Relaxed structures: ZnLa2P2Te

Biaxial strain was applied to ZnLa2P2Te in the (0001) plane. Positive strain is tensile. Indices refer to the conventional cell of the ordered crystal (P-6m2). The atoms and the rest of the lattice relaxed, so that the only stress is the imposed one.

ZnLa2P2Te (P-6m2), -0.75% biaxial strain in the (0001) plane, relaxed in PBE (VASP):
{"group": "P-6m2", "cell": {"a": 4.561, "c": 11.109}, "sites": [["La", "2h", "1/3", "2/3", 0.1972], ["P", "2i", "2/3", "1/3", 0.3008], ["Te", "1a", 0, 0, 0], ["Zn", "1f", "2/3", "1/3", 0.5]]}

ZnLa2P2Te (P-6m2), +0.75% biaxial strain in the (0001) plane, relaxed in PBE (VASP):
{"group": "P-6m2", "cell": {"a": 4.63, "c": 10.972}, "sites": [["La", "2h", "1/3", "2/3", 0.198], ["P", "2i", "2/3", "1/3", 0.2982], ["Te", "1a", 0, 0, 0], ["Zn", "1f", "2/3", "1/3", 0.5]]}

ZnLa2P2Te (P-6m2), +1.5% biaxial strain in the (0001) plane, relaxed in PBE (VASP):
{"group": "P-6m2", "cell": {"a": 4.664, "c": 10.904}, "sites": [["La", "2h", "1/3", "2/3", 0.1985], ["P", "2i", "2/3", "1/3", 0.2968], ["Te", "1a", 0, 0, 0], ["Zn", "1f", "2/3", "1/3", 0.5]]}

ZnLa2P2Te (P-6m2), +1.5% biaxial strain in the (0001) plane, other dimensions held, relaxed in PBE (VASP):
{"group": "P-6m2", "cell": {"a": 4.664, "c": 11.04}, "sites": [["La", "2h", "1/3", "2/3", 0.1985], ["P", "2i", "2/3", "1/3", 0.2984], ["Te", "1a", 0, 0, 0], ["Zn", "1f", "2/3", "1/3", 0.5]]}
